Relaxed structures from a DFT study of a neutral Ge atom on Si's site in clean Si(001)-2×1, strained by −3.0% in its plane

They can include metastable forms and reference structures, such as a clean host or a free molecule. Learned potentials proposed many of the starting structures, and made any amorphous part.

A slab (GeH32Si223), relaxed in r2SCAN+rVV10 with the first 64 atoms held:
256
Lattice="14.9135 0 0 0 14.9135 0 0 0 32.5" pbc="T T F"
H 1.111 1.864 6
H 2.618 1.864 6
H 4.839 1.864 6
H 6.346 1.864 6
H 8.568 1.864 6
H 10.074 1.864 6
H 12.296 1.864 6
H 13.803 1.864 6
H 1.111 5.593 6
H 2.618 5.593 6
H 4.839 5.593 6
H 6.346 5.593 6
H 8.568 5.593 6
H 10.074 5.593 6
H 12.296 5.593 6
H 13.803 5.593 6
H 1.111 9.321 6
H 2.618 9.321 6
H 4.839 9.321 6
H 6.346 9.321 6
H 8.568 9.321 6
H 10.074 9.321 6
H 12.296 9.321 6
H 13.803 9.321 6
H 1.111 13.049 6
H 2.618 13.049 6
H 4.839 13.049 6
H 6.346 13.049 6
H 8.568 13.049 6
H 10.074 13.049 6
H 12.296 13.049 6
H 13.803 13.049 6
Si 0 1.864 6.993
Si 3.728 1.864 6.993
Si 7.457 1.864 6.993
Si 11.185 1.864 6.993
Si 0 5.593 6.993
Si 3.728 5.593 6.993
Si 7.457 5.593 6.993
Si 11.185 5.593 6.993
Si 0 9.321 6.993
Si 3.728 9.321 6.993
Si 7.457 9.321 6.993
Si 11.185 9.321 6.993
Si 0 13.049 6.993
Si 3.728 13.049 6.993
Si 7.457 13.049 6.993
Si 11.185 13.049 6.993
Si 0 0 8.38
Si 3.728 0 8.38
Si 7.457 0 8.38
Si 11.185 0 8.38
Si 0 3.728 8.38
Si 3.728 3.728 8.38
Si 7.457 3.728 8.38
Si 11.185 3.728 8.38
Si 0 7.457 8.38
Si 3.728 7.457 8.38
Si 7.457 7.457 8.38
Si 11.185 7.457 8.38
Si 0 11.185 8.38
Si 3.728 11.185 8.38
Si 7.457 11.185 8.38
Si 11.185 11.185 8.38
Si 1.864 0 9.764
Si 5.593 0 9.772
Si 9.321 0 9.764
Si 13.05 0 9.772
Si 1.864 3.728 9.764
Si 5.592 3.728 9.772
Si 9.321 3.728 9.764
Si 13.049 3.729 9.772
Si 1.864 7.457 9.764
Si 5.593 7.457 9.772
Si 9.321 7.457 9.764
Si 13.05 7.457 9.772
Si 1.864 11.185 9.764
Si 5.592 11.185 9.772
Si 9.321 11.185 9.764
Si 13.049 11.185 9.772
Si 1.864 1.865 11.149
Si 9.321 1.864 11.149
Si 1.864 5.593 11.149
Si 9.321 5.593 11.149
Si 1.864 9.321 11.149
Si 9.321 9.321 11.15
Si 1.864 13.049 11.148
Si 9.321 13.049 11.149
Si 5.592 1.864 11.163
Si 13.05 1.864 11.163
Si 5.592 5.593 11.163
Si 13.05 5.593 11.163
Si 5.592 9.321 11.163
Si 13.05 9.321 11.163
Si 5.592 13.049 11.164
Si 13.05 13.049 11.164
Si 0.008 1.864 12.545
Si 3.72 1.865 12.545
Si 7.465 1.864 12.545
Si 11.177 1.864 12.545
Si 0.009 5.592 12.545
Si 3.72 5.593 12.545
Si 7.465 5.592 12.545
Si 11.177 5.593 12.545
Si 0.008 9.32 12.545
Si 3.72 9.321 12.545
Si 7.465 9.321 12.545
Si 11.177 9.321 12.545
Si 0.01 13.049 12.544
Si 3.719 13.05 12.545
Si 7.465 13.049 12.545
Si 11.177 13.05 12.545
Si 0.011 0 13.933
Si 3.708 0 13.934
Si 7.466 -0.001 13.934
Si 11.167 0.001 13.935
Si 0.019 3.728 13.935
Si 3.719 3.729 13.934
Si 7.475 3.728 13.935
Si 11.176 3.729 13.934
Si 0.01 7.456 13.934
Si 3.71 7.457 13.935
Si 7.466 7.456 13.934
Si 11.167 7.457 13.935
Si 0.02 11.185 13.934
Si 3.718 11.185 13.934
Si 7.475 11.185 13.935
Si 11.176 11.186 13.934
Si 13.046 0 15.295
Si 5.597 3.728 15.297
Si 13.054 3.729 15.298
Si 5.588 7.456 15.297
Si 13.045 7.457 15.297
Si 5.596 11.185 15.296
Si 13.056 11.187 15.295
Si 5.586 14.912 15.295
Si 1.858 0.001 15.352
Si 9.315 0 15.35
Si 1.87 3.729 15.352
Si 9.327 3.728 15.35
Si 1.859 7.457 15.352
Si 9.315 7.457 15.35
Si 1.87 11.184 15.352
Si 9.327 11.185 15.35
Si 5.589 1.862 16.674
Si 13.051 1.863 16.675
Si 5.592 5.592 16.677
Si 9.321 5.593 16.749
Si 13.049 5.593 16.678
Si 5.591 9.321 16.675
Si 13.053 9.323 16.673
Si 5.591 13.048 16.675
Si 9.321 13.049 16.75
Si 13.051 13.05 16.676
Si 1.863 1.866 16.753
Si 9.32 1.864 16.75
Si 1.864 5.593 16.752
Si 1.865 9.32 16.753
Si 9.322 9.321 16.75
Si 1.864 13.05 16.75
Si 3.766 1.862 18.105
Si 7.415 1.862 18.098
Si 11.224 1.86 18.1
Si 14.874 1.87 18.106
Si 3.766 5.594 18.104
Si 7.421 5.59 18.102
Si 11.221 5.594 18.103
Si 14.876 5.593 18.104
Si 3.768 9.316 18.106
Si 7.418 9.325 18.101
Si 11.227 9.322 18.098
Si 14.876 9.324 18.105
Si 7.418 13.046 18.1
Si 14.877 13.049 18.103
Si 3.765 13.05 18.103
Si 11.223 13.053 18.101
Si 3.809 -0.001 19.497
Si 11.266 0 19.497
Si 14.878 0.002 19.489
Si 3.763 3.729 19.492
Si 7.366 3.724 19.491
Si 11.221 3.726 19.486
Si 14.827 3.733 19.501
Si 3.814 7.453 19.501
Si 7.42 7.458 19.486
Si 11.276 7.46 19.491
Si 14.879 7.458 19.492
Si 3.764 11.184 19.489
Si 7.376 11.185 19.497
Si 11.223 11.187 19.485
Si 14.833 11.188 19.497
Si 7.419 14.911 19.486
Si 9.292 3.691 20.749
Si 9.349 7.487 20.749
Si 1.886 0.002 20.771
Si 1.84 3.73 20.77
Si 1.889 7.458 20.771
Si 1.842 11.186 20.77
Si 9.302 11.188 20.766
Si 9.34 14.904 20.767
Si 13.082 0.003 20.989
Si 5.559 3.729 20.995
Si 13.011 3.734 20.995
Si 5.631 7.452 20.995
Si 13.083 7.457 20.995
Si 5.56 11.183 20.989
Si 13.017 11.188 20.988
Si 5.625 14.912 20.988
Si 9.316 1.849 22.137
Si 1.863 1.866 22.14
Si 1.864 5.594 22.139
Ge 9.321 5.589 22.137
Si 1.866 9.323 22.14
Si 9.324 9.33 22.135
Si 9.321 13.046 22.139
Si 1.864 13.051 22.14
Si 5.592 1.861 22.414
Si 13.048 1.867 22.415
Si 5.595 5.59 22.428
Si 13.047 5.596 22.428
Si 5.594 9.319 22.415
Si 13.05 9.325 22.414
Si 5.593 13.047 22.414
Si 13.049 13.053 22.415
Si 3.634 1.747 23.702
Si 11.085 1.764 23.693
Si 0.092 1.983 23.703
Si 7.548 1.976 23.702
Si 0.097 5.472 23.703
Si 3.631 5.712 23.703
Si 3.636 9.203 23.703
Si 11.091 9.214 23.699
Si 0.094 9.439 23.702
Si 7.557 9.427 23.695
Si 0.093 12.93 23.702
Si 7.55 12.922 23.701
Si 3.635 13.169 23.701
Si 11.092 13.182 23.703
Si 7.527 5.463 23.757
Si 11.116 5.727 23.758
Si 0.993 -0.001 24.447
Si 0.994 7.456 24.449
Si 2.735 11.186 24.447
Si 10.192 11.198 24.444
Si 8.448 14.906 24.445
Si 2.733 3.729 24.45
Si 10.197 3.745 24.471
Si 8.445 7.446 24.471
Si 3.193 0.001 25.238
Si 10.648 0.016 25.235
Si 0.534 3.727 25.241
Si 3.193 7.458 25.24
Si 0.535 11.184 25.239
Si 7.993 11.175 25.236
Si 7.992 3.704 25.26
Si 10.649 7.488 25.259

A slab (GeH32Si223), relaxed in r2SCAN+rVV10 with the first 64 atoms held:
256
Lattice="14.9135 0 0 0 14.9135 0 0 0 32.5" pbc="T T F"
H 1.111 1.864 6
H 2.618 1.864 6
H 4.839 1.864 6
H 6.346 1.864 6
H 8.568 1.864 6
H 10.074 1.864 6
H 12.296 1.864 6
H 13.803 1.864 6
H 1.111 5.593 6
H 2.618 5.593 6
H 4.839 5.593 6
H 6.346 5.593 6
H 8.568 5.593 6
H 10.074 5.593 6
H 12.296 5.593 6
H 13.803 5.593 6
H 1.111 9.321 6
H 2.618 9.321 6
H 4.839 9.321 6
H 6.346 9.321 6
H 8.568 9.321 6
H 10.074 9.321 6
H 12.296 9.321 6
H 13.803 9.321 6
H 1.111 13.049 6
H 2.618 13.049 6
H 4.839 13.049 6
H 6.346 13.049 6
H 8.568 13.049 6
H 10.074 13.049 6
H 12.296 13.049 6
H 13.803 13.049 6
Si 0 1.864 6.993
Si 3.728 1.864 6.993
Si 7.457 1.864 6.993
Si 11.185 1.864 6.993
Si 0 5.593 6.993
Si 3.728 5.593 6.993
Si 7.457 5.593 6.993
Si 11.185 5.593 6.993
Si 0 9.321 6.993
Si 3.728 9.321 6.993
Si 7.457 9.321 6.993
Si 11.185 9.321 6.993
Si 0 13.049 6.993
Si 3.728 13.049 6.993
Si 7.457 13.049 6.993
Si 11.185 13.049 6.993
Si 0 0 8.38
Si 3.728 0 8.38
Si 7.457 0 8.38
Si 11.185 0 8.38
Si 0 3.728 8.38
Si 3.728 3.728 8.38
Si 7.457 3.728 8.38
Si 11.185 3.728 8.38
Si 0 7.457 8.38
Si 3.728 7.457 8.38
Si 7.457 7.457 8.38
Si 11.185 7.457 8.38
Si 0 11.185 8.38
Si 3.728 11.185 8.38
Si 7.457 11.185 8.38
Si 11.185 11.185 8.38
Si 1.864 0 9.764
Si 5.592 0 9.772
Si 9.321 0 9.764
Si 13.049 0 9.772
Si 1.864 3.729 9.764
Si 5.593 3.728 9.772
Si 9.321 3.728 9.764
Si 13.05 3.728 9.772
Si 1.864 7.457 9.764
Si 5.592 7.457 9.772
Si 9.321 7.457 9.764
Si 13.049 7.457 9.772
Si 1.864 11.185 9.764
Si 5.593 11.185 9.772
Si 9.321 11.185 9.764
Si 13.05 11.185 9.772
Si 1.864 1.865 11.149
Si 9.321 1.864 11.149
Si 1.864 5.593 11.149
Si 9.321 5.593 11.15
Si 1.864 9.321 11.149
Si 9.321 9.321 11.149
Si 1.864 13.049 11.148
Si 9.321 13.049 11.149
Si 5.592 1.864 11.163
Si 13.05 1.864 11.163
Si 5.592 5.593 11.163
Si 13.05 5.593 11.163
Si 5.592 9.321 11.163
Si 13.05 9.321 11.163
Si 5.592 13.049 11.163
Si 13.05 13.049 11.163
Si 0.008 1.864 12.545
Si 3.72 1.865 12.545
Si 7.465 1.864 12.545
Si 11.177 1.865 12.545
Si 0.008 5.592 12.545
Si 3.72 5.593 12.545
Si 7.465 5.592 12.545
Si 11.177 5.593 12.545
Si 0.009 9.32 12.545
Si 3.72 9.321 12.545
Si 7.465 9.321 12.545
Si 11.177 9.321 12.545
Si 0.009 13.049 12.544
Si 3.719 13.05 12.545
Si 7.465 13.049 12.545
Si 11.177 13.049 12.545
Si 0.02 -0.001 13.934
Si 3.718 0.001 13.933
Si 7.475 0 13.935
Si 11.176 0 13.934
Si 0.01 3.728 13.935
Si 3.71 3.729 13.935
Si 7.466 3.728 13.934
Si 11.167 3.729 13.935
Si 0.019 7.456 13.935
Si 3.719 7.457 13.934
Si 7.475 7.456 13.935
Si 11.176 7.457 13.934
Si 0.01 11.184 13.933
Si 3.708 11.186 13.934
Si 7.466 11.185 13.934
Si 11.167 11.185 13.935
Si 5.596 0 15.295
Si 5.588 3.729 15.298
Si 13.045 3.728 15.297
Si 5.597 7.457 15.297
Si 13.054 7.456 15.297
Si 5.586 11.187 15.295
Si 13.046 11.185 15.295
Si 13.056 14.912 15.295
Si 1.87 0.001 15.352
Si 9.327 0 15.35
Si 1.859 3.729 15.352
Si 9.315 3.728 15.35
Si 1.87 7.457 15.352
Si 9.327 7.457 15.35
Si 1.858 11.184 15.352
Si 9.315 11.185 15.35
Si 5.591 1.864 16.675
Si 13.053 1.862 16.674
Si 5.592 5.593 16.678
Si 9.321 5.592 16.749
Si 13.05 5.592 16.677
Si 5.589 9.323 16.674
Si 13.05 9.322 16.675
Si 9.321 13.049 16.75
Si 13.051 13.048 16.675
Si 5.591 13.051 16.675
Si 1.865 1.866 16.753
Si 9.322 1.864 16.75
Si 1.864 5.593 16.752
Si 1.863 9.32 16.753
Si 9.32 9.321 16.75
Si 1.864 13.049 16.75
Si 3.768 1.869 18.106
Si 7.418 1.861 18.101
Si 11.227 1.862 18.098
Si 14.877 1.862 18.105
Si 3.766 5.592 18.105
Si 7.42 5.596 18.102
Si 11.222 5.589 18.102
Si 14.876 5.594 18.104
Si 3.766 9.323 18.105
Si 7.415 9.323 18.099
Si 11.224 9.324 18.101
Si 14.874 9.316 18.106
Si 3.765 13.048 18.103
Si 11.224 13.044 18.1
Si 7.418 13.054 18.1
Si 14.877 13.05 18.103
Si 3.764 0.001 19.489
Si 7.376 0 19.497
Si 14.833 -0.001 19.497
Si 3.814 3.732 19.501
Si 7.42 3.727 19.486
Si 11.276 3.724 19.491
Si 14.879 3.729 19.492
Si 3.763 7.457 19.492
Si 7.366 7.461 19.491
Si 11.221 7.457 19.486
Si 14.828 7.453 19.501
Si 3.809 11.187 19.497
Si 7.419 11.188 19.486
Si 11.266 11.184 19.497
Si 14.878 11.184 19.489
Si 11.223 14.91 19.485
Si 9.35 3.694 20.749
Si 9.292 7.49 20.749
Si 1.843 0.002 20.771
Si 1.889 3.73 20.771
Si 1.839 7.458 20.771
Si 1.886 11.186 20.77
Si 9.34 11.191 20.767
Si 9.302 14.906 20.766
Si 5.56 0.002 20.989
Si 5.631 3.734 20.995
Si 13.083 3.729 20.994
Si 5.559 7.457 20.995
Si 13.011 7.451 20.995
Si 5.625 11.189 20.988
Si 13.082 11.182 20.989
Si 13.017 14.91 20.988
Si 1.865 1.866 22.14
Si 9.325 1.851 22.134
Si 1.865 5.594 22.14
Ge 9.321 5.592 22.139
Si 1.862 9.323 22.14
Si 9.317 9.332 22.135
Si 9.321 13.049 22.141
Si 1.864 13.051 22.14
Si 5.594 1.867 22.415
Si 13.05 1.86 22.414
Si 5.595 5.596 22.428
Si 13.047 5.589 22.428
Si 5.592 9.325 22.414
Si 13.048 9.318 22.415
Si 13.049 13.046 22.414
Si 5.593 13.052 22.415
Si 0.094 1.745 23.702
Si 7.558 1.762 23.692
Si 3.636 1.984 23.702
Si 11.092 1.973 23.699
Si 3.632 5.473 23.704
Si 0.097 5.71 23.703
Si 0.092 9.2 23.703
Si 7.55 9.213 23.7
Si 3.634 9.44 23.701
Si 11.084 9.424 23.693
Si 3.636 12.93 23.702
Si 11.093 12.918 23.704
Si 0.093 13.166 23.701
Si 7.549 13.18 23.704
Si 11.116 5.46 23.759
Si 7.526 5.726 23.759
Si 2.736 0 24.447
Si 0.994 3.727 24.45
Si 2.735 7.457 24.45
Si 0.993 11.183 24.448
Si 8.449 11.196 24.446
Si 10.192 14.903 24.444
Si 8.445 3.743 24.47
Si 10.196 7.443 24.471
Si 0.536 -0.001 25.238
Si 7.993 0.016 25.236
Si 3.194 3.727 25.241
Si 0.535 7.456 25.24
Si 3.193 11.184 25.239
Si 10.648 11.171 25.236
Si 10.65 3.699 25.259
Si 7.992 7.487 25.26

A slab (GeH32Si223), relaxed in r2SCAN+rVV10 with the first 64 atoms held:
256
Lattice="14.9135 0 0 0 14.9135 0 0 0 32.5" pbc="T T F"
H 1.111 1.864 6
H 2.618 1.864 6
H 4.839 1.864 6
H 6.346 1.864 6
H 8.568 1.864 6
H 10.074 1.864 6
H 12.296 1.864 6
H 13.803 1.864 6
H 1.111 5.593 6
H 2.618 5.593 6
H 4.839 5.593 6
H 6.346 5.593 6
H 8.568 5.593 6
H 10.074 5.593 6
H 12.296 5.593 6
H 13.803 5.593 6
H 1.111 9.321 6
H 2.618 9.321 6
H 4.839 9.321 6
H 6.346 9.321 6
H 8.568 9.321 6
H 10.074 9.321 6
H 12.296 9.321 6
H 13.803 9.321 6
H 1.111 13.049 6
H 2.618 13.049 6
H 4.839 13.049 6
H 6.346 13.049 6
H 8.568 13.049 6
H 10.074 13.049 6
H 12.296 13.049 6
H 13.803 13.049 6
Si 0 1.864 6.993
Si 3.728 1.864 6.993
Si 7.457 1.864 6.993
Si 11.185 1.864 6.993
Si 0 5.593 6.993
Si 3.728 5.593 6.993
Si 7.457 5.593 6.993
Si 11.185 5.593 6.993
Si 0 9.321 6.993
Si 3.728 9.321 6.993
Si 7.457 9.321 6.993
Si 11.185 9.321 6.993
Si 0 13.049 6.993
Si 3.728 13.049 6.993
Si 7.457 13.049 6.993
Si 11.185 13.049 6.993
Si 0 0 8.38
Si 3.728 0 8.38
Si 7.457 0 8.38
Si 11.185 0 8.38
Si 0 3.728 8.38
Si 3.728 3.728 8.38
Si 7.457 3.728 8.38
Si 11.185 3.728 8.38
Si 0 7.457 8.38
Si 3.728 7.457 8.38
Si 7.457 7.457 8.38
Si 11.185 7.457 8.38
Si 0 11.185 8.38
Si 3.728 11.185 8.38
Si 7.457 11.185 8.38
Si 11.185 11.185 8.38
Si 1.864 0 9.764
Si 5.593 0 9.771
Si 9.321 0 9.764
Si 13.05 0 9.771
Si 1.864 3.728 9.764
Si 5.592 3.728 9.772
Si 9.321 3.728 9.764
Si 13.049 3.728 9.772
Si 1.864 7.457 9.764
Si 5.593 7.457 9.772
Si 9.321 7.457 9.764
Si 13.05 7.457 9.771
Si 1.864 11.185 9.764
Si 5.592 11.185 9.772
Si 9.321 11.185 9.764
Si 13.049 11.185 9.772
Si 1.864 1.864 11.15
Si 9.321 1.864 11.15
Si 1.864 5.592 11.149
Si 9.321 5.592 11.149
Si 1.864 9.321 11.15
Si 9.321 9.321 11.15
Si 1.864 13.049 11.149
Si 9.321 13.05 11.15
Si 5.593 1.864 11.163
Si 13.049 1.863 11.162
Si 5.593 5.593 11.163
Si 13.049 5.593 11.163
Si 5.593 9.321 11.163
Si 13.049 9.321 11.163
Si 5.593 13.05 11.163
Si 13.049 13.05 11.162
Si 0.007 1.863 12.545
Si 3.721 1.864 12.545
Si 7.464 1.864 12.545
Si 11.178 1.863 12.545
Si 0.008 5.592 12.545
Si 3.72 5.593 12.545
Si 7.465 5.592 12.545
Si 11.177 5.593 12.545
Si 0.008 9.321 12.545
Si 3.721 9.321 12.545
Si 7.465 9.321 12.545
Si 11.177 9.321 12.545
Si 0.008 13.05 12.545
Si 7.465 13.049 12.545
Si 3.721 13.05 12.545
Si 11.177 13.051 12.545
Si 0.009 0 13.935
Si 3.71 0 13.936
Si 7.466 0 13.935
Si 11.167 0 13.936
Si 0.017 3.727 13.934
Si 3.72 3.728 13.934
Si 7.475 3.728 13.935
Si 11.177 3.728 13.933
Si 0.009 7.456 13.934
Si 3.71 7.457 13.935
Si 7.466 7.456 13.934
Si 11.167 7.457 13.935
Si 0.017 11.186 13.934
Si 3.719 11.186 13.934
Si 7.475 11.185 13.935
Si 11.177 11.187 13.933
Si 5.588 0 15.299
Si 13.044 0 15.298
Si 1.869 3.726 15.348
Si 5.597 3.728 15.298
Si 9.328 3.726 15.348
Si 13.054 3.728 15.298
Si 5.588 7.457 15.297
Si 13.044 7.456 15.298
Si 1.869 11.187 15.348
Si 5.597 11.185 15.298
Si 9.328 11.187 15.348
Si 13.054 11.185 15.298
Si 1.859 0 15.352
Si 9.314 0 15.352
Si 1.859 7.457 15.35
Si 9.315 7.457 15.35
Si 5.592 1.864 16.679
Si 13.049 1.864 16.678
Si 1.862 5.59 16.747
Si 5.593 5.593 16.677
Si 9.324 5.59 16.746
Si 13.049 5.592 16.678
Si 1.862 9.324 16.747
Si 5.593 9.321 16.677
Si 9.324 9.324 16.746
Si 13.049 9.321 16.678
Si 5.592 13.049 16.679
Si 13.049 13.049 16.678
Si 1.865 1.865 16.751
Si 9.32 1.865 16.751
Si 1.865 13.049 16.751
Si 9.32 13.049 16.751
Si 3.766 1.863 18.106
Si 7.419 1.867 18.106
Si 11.222 1.862 18.103
Si 14.877 1.868 18.103
Si 3.762 5.591 18.099
Si 7.424 5.586 18.098
Si 11.221 5.594 18.104
Si 14.877 5.591 18.103
Si 3.762 9.323 18.099
Si 7.424 9.328 18.099
Si 11.222 9.318 18.103
Si 14.877 9.324 18.103
Si 7.419 13.047 18.105
Si 14.877 13.047 18.103
Si 3.766 13.051 18.106
Si 11.221 13.051 18.103
Si 3.811 0 19.5
Si 7.422 0 19.491
Si 11.265 -0.001 19.497
Si 14.88 0.001 19.488
Si 3.763 3.729 19.492
Si 7.374 3.73 19.501
Si 11.219 3.728 19.489
Si 14.832 3.73 19.497
Si 3.786 7.457 19.481
Si 7.449 7.457 19.47
Si 11.269 7.456 19.498
Si 14.877 7.457 19.489
Si 3.763 11.185 19.492
Si 7.374 11.185 19.5
Si 11.219 11.184 19.488
Si 14.832 11.186 19.497
Si 1.886 0.001 20.772
Si 1.841 3.73 20.772
Si 9.298 3.726 20.772
Si 1.882 7.458 20.773
Si 9.349 7.454 20.774
Si 1.841 11.186 20.772
Si 9.299 11.182 20.772
Si 9.343 14.911 20.772
Si 5.626 0.001 20.993
Si 13.083 0 20.985
Si 5.559 3.724 20.994
Si 13.015 3.729 20.988
Ge 5.63 7.458 20.997
Si 13.084 7.457 20.988
Si 5.559 11.191 20.994
Si 13.015 11.185 20.988
Si 1.864 1.866 22.14
Si 9.32 1.861 22.142
Si 1.867 5.593 22.143
Si 9.319 5.588 22.143
Si 1.867 9.323 22.142
Si 9.318 9.319 22.143
Si 9.321 13.046 22.14
Si 1.863 13.051 22.141
Si 5.592 1.862 22.42
Si 13.049 1.863 22.411
Si 5.592 5.565 22.443
Si 13.05 5.593 22.414
Si 5.592 9.35 22.443
Si 13.05 9.321 22.413
Si 5.592 13.053 22.42
Si 13.049 13.051 22.411
Si 3.632 1.748 23.705
Si 11.093 1.747 23.7
Si 0.091 1.981 23.7
Si 7.551 1.985 23.708
Si 0.093 5.471 23.703
Si 7.556 5.468 23.716
Si 3.63 5.706 23.715
Si 11.093 5.713 23.703
Si 3.63 9.21 23.715
Si 11.092 9.205 23.701
Si 0.093 9.438 23.702
Si 7.556 9.448 23.717
Si 0.09 12.93 23.702
Si 7.552 12.932 23.704
Si 3.632 13.169 23.706
Si 11.094 13.172 23.7
Si 8.453 0.002 24.448
Si 10.197 11.19 24.45
Si 0.991 14.912 24.448
Si 2.724 3.726 24.458
Si 10.198 3.729 24.452
Si 0.99 7.455 24.452
Si 8.448 7.458 24.455
Si 2.723 11.19 24.457
Si 3.19 0.002 25.241
Si 10.653 0.003 25.238
Si 0.523 3.724 25.242
Si 3.189 7.458 25.244
Si 10.651 7.46 25.237
Si 0.522 11.186 25.242
Si 8.002 11.194 25.25
Si 8.003 3.724 25.251
